Relaxed structures from a DFT study of O at the asymmetric 35.4° grain boundary (1 -4 1)/(-11 -4 5) (Σ27) in L12 Al3Sc

They can include metastable forms and reference structures, such as a clean host or a free molecule. Learned potentials proposed many of the starting structures, and made any amorphous part.

The guest in the perfect crystal (Al108OSc36), relaxed in r2SCAN:
145
Lattice="14.7345 0 0 -5.6671 13.6011 0 4.5337 6.8005 12.2598" pbc="T T T"
Sc 0.009 0.014 0.015
Al 8.496 1.719 0.013
Sc 11.341 2.281 0.016
Sc 7.923 4.543 0.001
Sc 6.816 10.185 0.021
Al 9.652 10.772 0.013
Sc -2.257 11.329 0.001
Sc 3.378 12.477 0.021
Al 3.944 9.602 0.055
Al 1.137 1.699 2.041
Al 3.968 2.262 2.037
Al 6.795 2.837 2.045
Al 9.627 3.406 2.045
Al 12.463 3.971 2.041
Al 0.566 4.533 2.025
Al 3.398 5.097 2.033
Al 6.232 5.667 2.041
Al 9.065 6.235 2.042
Al 11.894 6.8 2.037
Al -0.002 7.365 2.033
Al 2.825 7.923 2.044
Al 5.668 8.491 2.048
Al 8.507 9.065 2.048
Al 11.337 9.631 2.045
Al -0.568 10.201 2.041
Al 2.256 10.766 2.047
Al 5.103 11.34 2.041
Al 7.933 11.906 2.043
Al -3.961 12.464 2.045
Al -1.134 13.034 2.043
Al 1.693 13.607 2.047
Al 4.537 14.169 2.043
Al 7.362 14.729 2.044
Sc 11.33 2.265 4.082
Al 14.165 2.831 4.069
Sc 2.272 3.39 4.059
Al 5.099 3.964 4.083
Sc 7.929 4.535 4.087
Al 10.764 5.1 4.083
Sc 13.589 5.67 4.059
Al 1.697 6.231 4.065
Sc 4.536 6.797 4.08
Al 7.37 7.365 4.086
Sc 10.202 7.931 4.086
Al 13.03 8.5 4.083
Sc 1.127 9.068 4.079
Al 3.968 9.637 4.073
Sc 6.804 10.2 4.082
Al 9.636 10.766 4.088
Sc -2.265 11.331 4.088
Al 0.562 11.903 4.087
Sc 3.397 12.471 4.081
Al 6.231 13.033 4.082
Sc 9.066 13.598 4.082
Al -2.834 14.164 4.083
Sc -0.005 14.736 4.086
Al 2.83 15.303 4.087
Al 15.278 4.5 6.021
Al 12.457 3.97 6.129
Al 3.378 5.112 6.121
Al 6.232 5.661 6.125
Al 9.072 6.23 6.129
Al 11.908 6.792 6.13
Al 14.752 7.352 6.121
Al 2.865 7.982 6.091
Al 5.676 8.5 6.12
Al 8.507 9.064 6.127
Al 11.334 9.631 6.128
Al 14.162 10.199 6.125
Al 2.261 10.778 6.119
Al 5.096 11.329 6.124
Al 7.929 11.892 6.125
Al 10.763 12.46 6.127
Al -1.14 13.037 6.13
Al 1.693 13.606 6.128
Al 4.527 14.161 6.125
Al 7.355 14.718 6.126
Al 10.205 15.295 6.129
Al -1.712 15.872 6.13
Al 1.128 16.434 6.128
Al 3.96 16.995 6.126
Al 16.544 6.398 8.039
Al 8.437 16.342 8.135
Sc 7.933 4.531 8.17
Al 10.775 5.092 8.172
Sc 13.638 5.646 8.178
Sc 4.567 6.804 8.169
Al 7.378 7.363 8.174
Sc 10.209 7.928 8.174
Al 13.036 8.492 8.167
Sc 1.124 9.101 8.169
Al 3.965 9.632 8.176
Sc 6.8 10.19 8.168
Al 9.634 10.757 8.169
Sc 12.464 11.333 8.171
Al 0.557 11.91 8.174
Sc 3.389 12.464 8.168
Al 6.22 13.016 8.169
Sc 9.058 13.568 8.167
Al 11.889 14.173 8.172
Sc -0.01 14.74 8.175
Al 2.822 15.298 8.169
Sc 5.639 15.847 8.167
Sc 11.299 17.03 8.178
Al -0.576 17.567 8.167
O 15.671 5.092 8.84
Al 9.074 6.229 10.215
Al 11.904 6.79 10.211
Al 17.555 7.916 10.21
Al 5.664 8.503 10.218
Al 8.503 9.061 10.215
Al 11.338 9.63 10.216
Al 14.163 10.222 10.229
Al 2.269 10.766 10.218
Al 5.096 11.331 10.213
Al 7.926 11.888 10.213
Al 10.765 12.462 10.212
Al 13.592 13.04 10.215
Al 1.692 13.602 10.215
Al 4.524 14.157 10.213
Al 7.351 14.711 10.213
Al 10.173 15.306 10.212
Al 13.023 15.868 10.21
Al 1.127 16.437 10.216
Al 3.962 16.997 10.212
Al 6.814 17.545 10.211
Al 0.586 19.273 10.229
Al 14.684 7.469 10.274
Al 12.579 18.695 10.272
Al 9.558 18.024 10.41
Al 10.764 19.831 12.236
Al 7.375 7.364 12.257
Sc 10.204 7.93 12.257
Al 3.968 9.638 12.255
Sc 6.801 10.193 12.255
Al 9.632 10.762 12.257
Al 15.293 11.908 12.257
Sc 3.392 12.467 12.255
Al 6.228 13.028 12.251
Sc 9.064 13.592 12.257
Al 11.896 14.165 12.255
Sc 14.728 14.737 12.258
Al 2.827 15.299 12.258
Sc 5.659 15.863 12.257
Al 5.099 18.697 12.254

The guest in the perfect crystal (Al108OSc36), relaxed in r2SCAN:
145
Lattice="14.7345 0 0 -5.6671 13.6011 0 4.5337 6.8005 12.2598" pbc="T T T"
Sc 0.017 0.016 0.029
Al 2.847 0.564 0.012
Sc 5.673 1.13 0.006
Al 8.504 1.702 0
Sc 11.332 2.289 0.003
Al -0.567 2.834 -0.001
Sc 2.267 3.387 0.009
Al 5.1 3.955 0.004
Sc 7.937 4.526 0.004
Al 10.771 5.099 0.008
Sc -1.131 5.658 0.008
Al 1.697 6.219 0.003
Sc 4.523 6.769 0.014
Al 7.368 7.361 0.011
Sc 10.222 7.913 0.013
Al -1.692 8.49 0.001
Sc 1.132 9.056 0.006
Sc -2.261 11.327 0.007
Al 0.56 11.895 0.009
Sc 3.381 12.475 0.025
Al 6.218 13.113 0.102
Al 6.801 2.832 2.049
Al 6.234 5.656 2.047
Al 9.07 6.228 2.048
Al 11.905 6.792 2.05
Al 0 7.359 2.049
Al 2.836 7.925 2.047
Al 5.669 8.497 2.032
Al 8.5 9.064 2.034
Al 11.337 9.628 2.048
Al -0.564 10.198 2.046
Al 2.27 10.759 2.043
Al 5.104 11.325 2.035
Al 7.937 11.891 2.037
Al 10.771 12.459 2.048
Al 13.034 1.153 2.061
Al 1.136 1.702 2.058
Al 3.971 2.264 2.054
Al 9.635 3.401 2.054
Al 12.471 3.966 2.055
Al 0.567 4.529 2.052
Al 3.4 5.089 2.053
Al -1.133 13.032 2.05
Al 1.699 13.603 2.054
Al 4.532 14.185 2.059
Al 14.171 2.832 4.099
Sc 2.267 3.398 4.1
Al 5.101 3.962 4.092
Sc 7.934 4.531 4.093
Al 10.769 5.098 4.091
Sc 13.603 5.664 4.096
Al 1.702 6.231 4.096
Sc 4.537 6.796 4.087
Al 7.368 7.365 4.082
Sc 10.202 7.931 4.085
Al 13.034 8.5 4.084
Sc 1.135 9.068 4.076
Al 3.97 9.632 4.078
Sc 6.802 10.199 4.077
Al 9.635 10.762 4.086
Sc -2.267 11.332 4.085
Al 0.568 11.899 4.088
Sc 3.402 12.464 4.083
Al 6.235 13.032 4.081
Sc 9.069 13.596 4.09
Al -2.833 14.165 4.096
Sc 0.001 14.731 4.094
Al 2.833 15.301 4.095
Sc 5.669 15.869 4.103
Al 12.47 3.959 6.135
Al 15.305 4.523 6.143
Al 3.403 5.09 6.14
Al 6.236 5.658 6.13
Al 9.069 6.232 6.128
Al 11.899 6.803 6.125
Al 14.732 7.385 6.119
Al 2.833 7.952 6.116
Al 5.67 8.501 6.12
Al 8.505 9.065 6.125
Al 11.334 9.633 6.129
Al -0.567 10.201 6.124
Al 2.27 10.766 6.122
Al 5.101 11.329 6.126
Al 7.934 11.89 6.125
Al 10.767 12.457 6.131
Al -1.132 13.028 6.13
Al 1.704 13.592 6.128
Al 4.534 14.16 6.129
Al 7.37 14.726 6.131
Al 10.202 15.298 6.146
Al -1.702 15.864 6.144
Al 1.137 16.429 6.13
Al 3.969 16.998 6.132
Al 16.422 6.312 8.075
Sc 4.551 6.815 8.149
Al 10.761 5.095 8.168
Sc 13.583 5.674 8.154
Al 7.38 7.364 8.166
Sc 10.206 7.931 8.172
Al 13.038 8.503 8.177
Sc 1.131 9.088 8.175
Al 3.967 9.634 8.178
Sc 6.8 10.188 8.169
Al 9.634 10.755 8.175
Sc 12.47 11.327 8.174
Al 0.57 11.899 8.172
Sc 3.403 12.458 8.17
Al 6.23 13.019 8.175
Sc 9.055 13.569 8.165
Al 11.901 14.163 8.167
Sc 0.021 14.714 8.165
Al 2.841 15.29 8.176
Sc 5.666 15.857 8.172
Al 8.5 16.42 8.201
Sc 11.334 17.007 8.225
Al -0.56 17.56 8.199
Sc 2.272 18.127 8.171
Al 6.3 5.691 10.219
Al 9.081 6.228 10.218
Al 11.907 6.804 10.218
Al 14.751 7.351 10.219
Al 17.564 7.913 10.219
Al 5.665 8.499 10.219
Al 8.504 9.057 10.219
Al 11.337 9.628 10.219
Al 14.163 10.195 10.219
Al 2.276 10.767 10.219
Al 5.101 11.327 10.219
Al 7.926 11.878 10.219
Al 10.761 12.448 10.219
Al 13.614 13.02 10.219
Al 1.716 13.589 10.219
Al 4.537 14.153 10.219
Al 7.356 14.707 10.219
Al 10.17 15.188 10.219
Al 13.103 15.774 10.219
Al 1.152 16.417 10.219
Al 3.96 16.987 10.219
Al 6.734 17.563 10.219
O 11.15 17.945 10.22
Al 9.398 18.126 10.221
Al 12.694 18.792 10.219
Al 8.5 16.421 12.238
Sc 11.334 17.005 12.214
Al 14.175 17.56 12.238
